Relaxed structures from a DFT study of one Sb atom on free-standing monolayer 1H-MoS2 with a vacancy of one Mo and three of its S neighbours (cut from the upper face)

They can include metastable forms and reference structures, such as a clean host or a free molecule. Learned potentials proposed many of the starting structures, and made any amorphous part.

A slab (Mo26S51Sb, net moment 1 μB), relaxed in r2SCAN+rVV10:
78
Lattice="14.2758 8.2421 0 -14.2758 8.2421 0 0 0 17" pbc="T T F"
S -4.766 4.574 6.829
S -1.57 4.566 6.821
S 1.603 4.612 6.815
S 4.769 4.599 6.807
S -9.524 7.316 6.806
S -6.325 7.309 6.819
S -3.157 7.3 6.841
S 3.167 7.335 6.84
S 6.326 7.34 6.819
S 9.505 7.343 6.785
S -11.055 10.041 6.771
S -7.887 10.066 6.794
S -4.731 10.05 6.82
S 4.727 10.09 6.839
S 7.892 10.077 6.826
S 11.079 10.056 6.783
S -6.326 12.824 6.805
S -3.134 12.788 6.803
S 0.021 12.823 6.821
S 6.305 12.832 6.846
S 0.004 7.309 6.854
S -1.577 10.05 6.852
S 1.571 10.065 6.852
S 3.108 12.875 6.855
S 0.073 1.785 6.953
S -1.298 15.691 7.371
Mo -1.63 2.701 8.339
Mo 1.677 2.771 8.337
Mo 11.06 8.223 8.311
Mo -9.473 10.994 8.339
Mo -9.566 5.526 8.396
Mo -6.355 5.49 8.387
Mo -3.167 5.466 8.392
Mo 0.012 5.465 8.398
Mo 3.187 5.498 8.387
Mo 6.356 5.502 8.363
Mo -7.911 8.238 8.358
Mo -4.749 8.225 8.387
Mo -1.583 8.22 8.406
Mo 1.585 8.234 8.409
Mo 7.913 8.237 8.378
Mo -11.04 8.288 8.372
Mo 4.749 8.251 8.393
Mo -6.317 10.983 8.36
Mo -3.171 10.97 8.396
Mo -0.009 10.98 8.41
Mo 3.147 11.006 8.397
Mo 6.315 10.996 8.392
Mo 9.492 10.973 8.369
Mo -4.73 13.742 8.354
Mo -1.595 13.671 8.352
Mo 1.503 13.74 8.418
S -13.066 7.657 9.204
S -1.571 4.499 9.938
S 1.602 4.546 9.948
S -4.769 4.556 9.935
S 4.791 4.569 9.92
S -6.345 7.321 9.938
S 6.344 7.321 9.937
S 9.545 7.313 9.914
S -9.526 7.375 9.936
S 11.08 10.002 9.905
S -11.054 10.095 9.917
S -7.903 10.078 9.907
S -4.758 10.061 9.941
S 7.91 10.067 9.934
S -6.32 12.826 9.905
S -3.175 12.839 9.938
S 6.312 12.836 9.942
S -3.172 7.295 9.952
S 0.002 7.297 9.959
S 3.179 7.318 9.956
S -1.591 10.055 9.962
S 1.58 10.07 9.961
S 4.736 10.086 9.954
S -0.057 12.853 9.98
S 3.085 12.863 9.95
Sb 0.012 1.535 10.229

A slab (Mo26S51Sb, net moment 1 μB), relaxed in r2SCAN+rVV10:
78
Lattice="14.2758 8.2421 0 -14.2758 8.2421 0 0 0 17" pbc="T T F"
S -3.188 1.858 6.15
S -1.601 4.596 6.194
S 7.917 4.576 6.242
S 9.486 7.352 6.163
S -1.58 10.058 6.238
S -3.16 12.775 6.177
S 0.07 12.821 6.219
S 1.64 4.545 6.277
S -7.972 4.614 6.337
S -4.786 4.585 6.279
S 4.755 4.563 6.307
S -6.374 7.319 6.297
S -3.187 7.328 6.251
S 0.015 7.315 6.254
S 3.189 7.329 6.279
S 6.333 7.342 6.264
S -7.957 10.072 6.306
S -4.776 10.059 6.254
S 1.605 10.073 6.262
S 4.759 10.102 6.292
S 7.919 10.108 6.273
S 3.177 12.896 6.299
S -9.631 7.35 6.407
S -11.122 9.988 6.393
S -1.406 15.597 6.447
S 0.08 1.545 6.796
Mo 11.109 8.234 7.623
Mo -1.597 2.766 7.676
Mo -1.599 13.698 7.678
Mo -4.728 13.752 7.746
Mo -4.733 2.736 7.808
Mo -3.171 5.497 7.808
Mo 0.006 5.466 7.799
Mo 6.36 5.512 7.821
Mo -4.758 8.241 7.826
Mo -1.587 8.234 7.798
Mo 1.594 8.243 7.82
Mo 4.764 8.26 7.839
Mo 7.943 8.252 7.799
Mo -6.334 10.998 7.821
Mo -3.174 10.982 7.79
Mo -0.003 10.981 7.796
Mo 3.161 11.014 7.836
Mo 1.544 13.744 7.818
Mo 1.638 2.797 7.867
Mo 4.768 2.758 7.895
Mo -9.556 5.517 7.923
Mo -6.347 5.497 7.861
Mo 3.183 5.516 7.859
Mo -7.921 8.25 7.874
Mo 6.345 11.001 7.857
Mo -11.117 8.267 8.068
S 0.923 15.804 8.81
S -1.573 4.505 9.319
S 7.985 4.615 9.344
S 9.623 7.34 9.279
S 11.26 9.961 9.282
S -1.589 10.071 9.349
S -3.145 12.871 9.302
S -0.072 12.855 9.339
S -4.727 4.556 9.378
S 1.558 4.614 9.41
S 4.79 4.624 9.41
S -6.315 7.33 9.413
S -3.159 7.319 9.369
S -0.008 7.308 9.352
S 6.378 7.345 9.377
S 3.175 7.353 9.399
S -7.889 10.099 9.416
S -4.739 10.088 9.37
S 1.567 10.078 9.37
S 4.747 10.09 9.401
S 7.969 10.064 9.376
S 6.35 12.814 9.433
S 3.067 12.853 9.414
S 3.139 1.949 9.535
S -9.446 7.349 9.498
Sb -12.106 7.775 10.85

A slab (Mo26S51Sb, net moment 1 μB), relaxed in r2SCAN+rVV10:
78
Lattice="14.2758 8.2421 0 -14.2758 8.2421 0 0 0 17" pbc="T T F"
S -9.541 7.338 6.827
S -11.099 10.07 6.809
S 0.005 12.819 6.809
S 3.15 12.836 6.827
S -3.183 1.838 6.902
S -1.588 4.533 6.875
S -7.957 4.594 6.88
S -4.769 4.584 6.886
S 1.61 4.559 6.863
S 4.765 4.592 6.886
S 7.95 4.597 6.889
S -6.339 7.337 6.871
S -3.172 7.313 6.891
S -0.006 7.301 6.889
S 3.173 7.314 6.89
S 6.356 7.333 6.891
S 9.555 7.35 6.875
S -7.922 10.099 6.872
S -4.748 10.079 6.89
S -1.594 10.061 6.886
S 1.569 10.054 6.872
S 4.752 10.064 6.871
S 7.921 10.08 6.886
S -3.142 12.811 6.863
S 0.019 1.72 6.963
S -1.481 15.607 6.964
Mo 1.569 2.721 8.341
Mo -1.572 13.765 8.342
Mo -1.599 2.694 8.436
Mo -4.79 2.765 8.448
Mo 4.749 2.755 8.422
Mo -0.006 5.449 8.433
Mo -9.574 5.527 8.404
Mo -6.364 5.512 8.433
Mo -3.168 5.477 8.444
Mo 3.172 5.484 8.45
Mo 6.354 5.502 8.443
Mo 9.554 5.523 8.433
Mo -4.759 8.244 8.443
Mo -1.588 8.23 8.444
Mo 1.582 8.228 8.44
Mo 4.756 8.242 8.443
Mo 7.948 8.247 8.444
Mo -11.093 8.295 8.373
Mo -7.94 8.252 8.406
Mo 11.142 8.279 8.436
Mo -6.335 11 8.439
Mo -3.163 10.995 8.45
Mo -0.012 10.994 8.422
Mo 3.158 10.993 8.406
Mo 6.32 10.998 8.433
Mo 1.546 13.702 8.373
S -13.121 7.575 9.113
S -9.584 7.383 9.949
S 3.09 12.85 9.949
S 3.091 1.827 9.958
S -3.226 1.862 10.046
S -1.564 4.516 9.996
S 1.554 4.501 9.964
S -7.983 4.609 9.971
S -4.783 4.601 9.996
S 4.764 4.57 9.997
S 7.959 4.595 9.989
S -6.369 7.342 9.986
S -3.172 7.313 9.999
S 0 7.294 9.989
S 3.168 7.319 10.002
S 6.356 7.332 9.999
S 9.582 7.339 9.996
S -7.941 10.077 9.973
S -4.755 10.081 10.002
S -1.576 10.073 9.997
S 1.578 10.081 9.973
S 4.733 10.087 9.986
S 7.9 10.084 9.996
S -3.122 12.888 9.964
S -0.037 12.895 9.958
Sb -0.861 0.497 10.191

A slab (Mo26S51Sb, net moment 1 μB), relaxed in r2SCAN+rVV10:
78
Lattice="14.2758 8.2421 0 -14.2758 8.2421 0 0 0 17" pbc="T T F"
Sb -12.841 7.43 6.728
S 11.072 10.088 7.008
S 3.235 1.885 7.105
S -7.95 4.591 7.146
S -4.781 4.58 7.132
S -1.612 4.589 7.057
S 1.64 4.612 7.101
S 7.924 4.58 7.139
S -9.538 7.348 7.115
S -6.358 7.325 7.148
S -3.191 7.322 7.139
S -0.003 7.326 7.138
S 6.336 7.344 7.14
S 9.484 7.342 7.056
S 1.572 10.063 7.148
S 4.752 10.088 7.146
S 7.917 10.093 7.132
S -0.016 12.749 7.095
S -3.186 12.754 7.092
S 3.145 12.834 7.111
S 4.776 4.608 7.159
S 3.181 7.35 7.151
S -1.602 10.044 7.153
S -7.927 10.092 7.154
S -4.776 10.052 7.151
S 0.107 1.591 7.539
S -1.375 15.584 7.474
Mo -1.601 2.745 8.523
Mo 11.086 8.247 8.524
Mo 1.662 2.826 8.63
Mo -1.631 13.64 8.613
Mo -4.742 2.736 8.663
Mo 4.776 2.782 8.719
Mo -9.555 5.518 8.682
Mo -6.358 5.494 8.7
Mo -3.176 5.48 8.677
Mo 0.001 5.463 8.656
Mo 3.184 5.529 8.712
Mo 6.357 5.522 8.704
Mo 9.539 5.509 8.655
Mo -4.771 8.226 8.71
Mo -1.602 8.217 8.7
Mo 1.584 8.239 8.705
Mo -11.082 8.334 8.664
Mo -7.942 8.25 8.698
Mo 4.763 8.263 8.71
Mo 7.937 8.253 8.679
Mo -6.341 10.992 8.707
Mo -3.195 10.963 8.708
Mo -0.022 10.963 8.709
Mo 3.157 10.999 8.693
Mo 6.338 11.002 8.699
Mo 1.518 13.686 8.653
S -12.959 7.484 9.819
S -1.566 4.479 10.176
S -7.962 4.597 10.246
S -4.751 4.552 10.235
S 1.565 4.583 10.241
S 7.962 4.609 10.239
S -9.562 7.345 10.241
S -0.01 7.283 10.236
S 9.605 7.354 10.178
S 11.255 9.982 10.151
S 7.955 10.081 10.236
S -3.186 12.841 10.234
S -0.084 12.852 10.243
S 3.128 12.857 10.234
S 3.119 1.89 10.259
S 4.775 4.616 10.27
S -6.366 7.318 10.262
S -3.179 7.289 10.257
S 3.176 7.349 10.271
S 6.369 7.354 10.259
S -1.606 10.045 10.264
S -7.927 10.077 10.265
S -4.771 10.059 10.271
S 1.582 10.075 10.259
S 4.75 10.1 10.26

A slab (Mo26S51Sb, net moment 1 μB), relaxed in r2SCAN+rVV10:
78
Lattice="14.2758 8.2421 0 -14.2758 8.2421 0 0 0 17" pbc="T T F"
Sb 1.371 15.652 6.728
S -3.234 1.876 7.005
S 3.184 1.899 7.087
S -4.82 4.603 7.13
S -1.656 4.629 7.052
S 4.741 4.627 7.147
S 7.897 4.603 7.135
S 1.6 4.653 7.084
S -6.397 7.345 7.143
S -3.23 7.348 7.139
S -9.582 7.359 7.107
S -0.042 7.357 7.138
S 3.148 7.374 7.148
S 6.306 7.364 7.136
S 9.469 7.365 7.057
S -7.966 10.111 7.143
S -4.811 10.076 7.149
S 4.718 10.105 7.147
S 7.884 10.112 7.13
S -3.202 12.782 7.105
S -0.05 12.755 7.112
S 3.105 12.844 7.118
S 6.288 12.85 7.144
S -1.639 10.064 7.161
S 1.536 10.08 7.156
S 0.044 1.699 7.424
S -1.319 15.628 7.593
Mo -1.634 2.791 8.521
Mo 11.072 8.283 8.52
Mo 1.6 2.86 8.598
Mo -11.139 8.341 8.645
Mo -1.642 13.647 8.642
Mo -4.775 2.76 8.661
Mo 4.729 2.797 8.7
Mo -6.397 5.514 8.697
Mo -3.217 5.507 8.677
Mo -0.039 5.494 8.652
Mo 3.148 5.547 8.702
Mo 6.323 5.539 8.696
Mo 9.514 5.531 8.655
Mo -4.813 8.25 8.708
Mo -1.641 8.238 8.704
Mo -7.987 8.27 8.687
Mo 1.55 8.257 8.707
Mo 4.733 8.279 8.708
Mo 7.91 8.272 8.674
Mo -6.381 11.013 8.701
Mo -3.233 10.982 8.714
Mo -0.057 10.973 8.724
Mo 3.126 11.011 8.7
Mo 6.304 11.02 8.699
Mo 1.482 13.683 8.672
Mo 4.683 13.775 8.681
S 1.281 15.739 9.825
S -3.05 1.771 10.149
S 3.056 1.908 10.229
S -1.602 4.516 10.178
S -7.998 4.616 10.245
S -4.791 4.575 10.234
S 1.524 4.6 10.226
S 7.927 4.629 10.232
S -0.046 7.305 10.239
S -9.612 7.368 10.228
S 9.584 7.382 10.172
S 7.924 10.099 10.233
S -3.223 12.856 10.245
S 3.103 12.865 10.244
S 4.737 4.626 10.257
S -6.412 7.342 10.256
S -3.224 7.313 10.258
S 3.145 7.36 10.268
S 6.341 7.369 10.253
S -7.976 10.097 10.253
S -4.817 10.08 10.27
S -1.649 10.059 10.272
S 1.552 10.084 10.268
S 4.723 10.112 10.262
S -0.109 12.848 10.27

A slab (Mo26S51Sb, net moment 1 μB), relaxed in r2SCAN+rVV10:
78
Lattice="14.2758 8.2421 0 -14.2758 8.2421 0 0 0 17" pbc="T T F"
S -3.228 1.864 6.854
S 3.231 1.875 6.939
S 1.63 4.609 6.935
S -1.637 4.651 6.892
S 9.43 7.334 6.892
S -0.009 12.748 6.939
S -3.177 12.767 6.934
S -7.951 4.59 7.044
S -4.795 4.584 7.007
S 4.778 4.606 6.998
S 7.921 4.574 6.987
S -9.487 7.32 6.989
S -6.346 7.321 7.028
S -3.199 7.335 7.002
S 0 7.337 6.987
S 3.182 7.341 7.011
S 6.324 7.345 7.002
S -1.6 10.043 6.998
S -7.913 10.073 7.007
S -4.767 10.057 7.01
S 1.596 10.058 7.007
S 4.762 10.077 7.028
S 7.908 10.102 7.008
S 3.192 12.798 6.989
S 0.008 1.758 7.148
S -12.771 7.374 7.207
S -1.517 15.598 7.15
Mo -1.6 2.809 8.331
Mo 11.043 8.223 8.331
Mo 1.607 2.808 8.438
Mo -1.628 13.687 8.437
Mo -4.742 2.738 8.534
Mo 4.782 2.78 8.549
Mo -3.185 5.496 8.543
Mo -0.002 5.47 8.501
Mo 9.537 5.509 8.5
Mo -11.02 8.34 8.505
Mo 7.924 8.252 8.543
Mo -0.017 10.953 8.549
Mo 1.542 13.616 8.505
Mo -9.553 5.515 8.583
Mo -6.352 5.497 8.589
Mo 3.176 5.506 8.556
Mo 6.355 5.516 8.555
Mo -7.926 8.247 8.576
Mo -4.763 8.239 8.581
Mo -1.6 8.223 8.554
Mo 1.585 8.232 8.562
Mo 4.759 8.247 8.582
Mo -6.337 10.995 8.561
Mo -3.181 10.98 8.556
Mo 3.171 10.982 8.576
Mo 6.339 10.995 8.589
Sb -13.431 7.757 9.621
S -2.985 1.724 9.972
S -1.563 4.494 10.024
S 9.603 7.348 10.024
S 3.131 1.899 10.083
S 1.548 4.542 10.071
S -7.955 4.592 10.14
S -4.74 4.55 10.113
S 4.772 4.6 10.113
S 7.967 4.61 10.09
S -6.349 7.329 10.145
S -3.171 7.303 10.124
S -0.009 7.28 10.09
S 3.164 7.319 10.129
S 6.365 7.336 10.124
S -9.564 7.369 10.122
S -7.925 10.093 10.121
S -4.756 10.084 10.129
S -1.598 10.052 10.113
S 1.572 10.059 10.121
S 4.754 10.076 10.146
S 7.965 10.071 10.114
S -0.08 12.824 10.083
S 3.111 12.841 10.122
S -3.16 12.872 10.07
